Relaxed surfaces of Ba4InO (Cmcm)

Miller indices refer to the conventional cell with roughly a = 5.6 Å, b = 21.1 Å, c = 7.9 Å. A slab's termination, or an adsorbate's site, needn't be the most stable one. Unless it was free, the lattice is the bulk crystal's, which may come from another functional.

A (010) slab (8 Ba, 2 In and 2 O atoms, net moment 1.9 μB), relaxed in RPBE:
12
Lattice="5.5423 0 0 0 7.7389 0 0 0 23.3113" pbc="T T F"
Ba 0 0.01 7.727
Ba 0 3.86 7.727
O 0 1.935 9.465
In 2.771 5.804 9.59
Ba 2.771 1.935 9.808
Ba 0 0 11.656
Ba 0 3.869 11.656
Ba 2.771 5.804 13.504
In 2.771 1.935 13.721
O 0 5.804 13.846
Ba 0 3.879 15.584
Ba 0 7.729 15.584

A (010) slab with H added as an adsorbate (8 Ba, 1 H, 2 In and 2 O atoms, net moment 1 μB), relaxed in RPBE with the first 7 atoms held:
13
Lattice="5.5423 0 0 0 7.7389 0 0 0 23.3113" pbc="T T F"
Ba 0 0.01 6.477
Ba 0 3.86 6.477
O 0 1.935 8.215
In 2.771 5.804 8.34
Ba 2.771 1.935 8.558
Ba 0 0 10.406
Ba 0 3.869 10.406
In 2.769 1.928 12.437
Ba 2.743 5.796 12.36
O 0.009 5.795 12.519
Ba 5.365 3.88 14.313
Ba 5.36 7.708 14.312
H 3.716 5.792 14.873

A (010) slab with H added as an adsorbate (8 Ba, 1 H, 2 In and 2 O atoms, net moment 0.9 μB), relaxed in RPBE with the first 7 atoms held:
13
Lattice="5.5423 0 0 0 7.7389 0 0 0 23.3113" pbc="T T F"
Ba 0 0.01 6.477
Ba 0 3.86 6.477
O 0 1.935 8.215
In 2.771 5.804 8.34
Ba 2.771 1.935 8.558
Ba 0 0 10.406
Ba 0 3.869 10.406
Ba 2.77 5.794 12.185
In 2.771 1.935 12.412
O 5.542 5.802 12.547
Ba 5.532 0.014 14.336
Ba 5.533 3.848 14.35
H 5.433 5.804 15.831

A (010) slab with OH added as an adsorbate (8 Ba, 1 H, 2 In and 3 O atoms, net moment 1 μB), relaxed in RPBE with the first 7 atoms held:
14
Lattice="5.5423 0 0 0 7.7389 0 0 0 23.3113" pbc="T T F"
Ba 0 0.01 6.477
Ba 0 3.86 6.477
O 0 1.935 8.215
In 2.771 5.804 8.34
Ba 2.771 1.935 8.558
Ba 0 0 10.406
Ba 0 3.869 10.406
In 2.748 1.935 12.405
Ba 2.821 5.804 12.397
O 5.509 5.804 12.535
Ba 0.18 0.009 14.342
Ba 0.181 3.861 14.343
O 1.764 5.805 15.027
H 2.351 5.807 15.801

A (010) slab with OH added as an adsorbate (8 Ba, 1 H, 2 In and 3 O atoms, net moment 1 μB), relaxed in RPBE with the first 7 atoms held:
14
Lattice="5.5423 0 0 0 7.7389 0 0 0 23.3113" pbc="T T F"
Ba 0 0.01 6.477
Ba 0 3.86 6.477
O 0 1.935 8.215
In 2.771 5.804 8.34
Ba 2.771 1.935 8.558
Ba 0 0 10.406
Ba 0 3.869 10.406
Ba 2.769 5.801 12.165
In 2.771 1.937 12.399
O 0.002 5.806 12.547
Ba 5.541 0.002 14.353
Ba 0 3.871 14.361
O 5.532 5.805 15.966
H 5.509 5.811 16.935

A (010) slab with C added as an adsorbate (8 Ba, 1 C, 2 In and 2 O atoms, net moment 1.1 μB), relaxed in RPBE with the first 7 atoms held:
13
Lattice="5.5423 0 0 0 7.7389 0 0 0 23.3113" pbc="T T F"
Ba 0 0.01 6.477
Ba 0 3.86 6.477
O 0 1.935 8.215
In 2.771 5.804 8.34
Ba 2.771 1.935 8.558
Ba 0 0 10.406
Ba 0 3.869 10.406
Ba 2.771 5.758 12.238
In 2.771 1.959 12.401
O 0 5.581 12.602
C 2.771 0.154 13.624
Ba 0 3.869 14.325
Ba 0 7.721 14.351

A (010) slab with O added as an adsorbate (8 Ba, 2 In and 3 O atoms, net moment 0.9 μB), relaxed in RPBE with the first 7 atoms held:
13
Lattice="5.5423 0 0 0 7.7389 0 0 0 23.3113" pbc="T T F"
Ba 0 0.01 6.477
Ba 0 3.86 6.477
O 0 1.935 8.215
In 2.771 5.804 8.34
Ba 2.771 1.935 8.558
Ba 0 0 10.406
Ba 0 3.869 10.406
In 2.823 1.935 12.319
O 5.499 5.802 12.254
Ba 2.842 5.806 12.433
Ba 0.376 3.927 14.42
Ba 0.381 7.69 14.426
O 1.742 5.807 14.765

A (010) slab with N added as an adsorbate (8 Ba, 2 In, 1 N and 2 O atoms, net moment 0.2 μB), relaxed in RPBE with the first 7 atoms held:
13
Lattice="5.5423 0 0 0 7.7389 0 0 0 23.3113" pbc="T T F"
Ba 0 0.01 6.477
Ba 0 3.86 6.477
O 0 1.935 8.215
In 2.771 5.804 8.34
Ba 2.771 1.935 8.558
Ba 0 0 10.406
Ba 0 3.869 10.406
O 5.534 5.798 12.131
In 2.758 1.944 12.19
Ba 2.713 5.816 12.461
Ba 5.124 4.003 14.548
Ba 5.076 7.676 14.591
N 3.67 5.823 14.814

A (010) slab with N added as an adsorbate (8 Ba, 2 In, 1 N and 2 O atoms, net moment 1.4 μB), relaxed in RPBE with the first 7 atoms held:
13
Lattice="5.5423 0 0 0 7.7389 0 0 0 23.3113" pbc="T T F"
Ba 0 0.01 6.477
Ba 0 3.86 6.477
O 0 1.935 8.215
In 2.771 5.804 8.34
Ba 2.771 1.935 8.558
Ba 0 0 10.406
Ba 0 3.869 10.406
Ba 2.745 5.807 12.189
In 2.802 1.919 12.282
O 5.532 5.746 12.39
N 5.082 1.805 12.544
Ba 5.492 3.68 14.128
Ba 5.488 0.037 14.191

A (010) slab (8 Ba, 2 In and 2 O atoms, net moment 1.9 μB), relaxed in RPBE with the first 7 atoms held:
12
Lattice="5.5423 0 0 0 7.7389 0 0 0 23.3113" pbc="T T F"
Ba 0 0.01 6.477
Ba 0 3.86 6.477
O 0 1.935 8.215
In 2.771 5.804 8.34
Ba 2.771 1.935 8.558
Ba 0 0 10.406
Ba 0 3.869 10.406
Ba 2.767 5.805 12.252
In 2.766 1.936 12.493
O 5.537 5.805 12.579
Ba 0.002 3.878 14.341
Ba 5.526 7.734 14.34
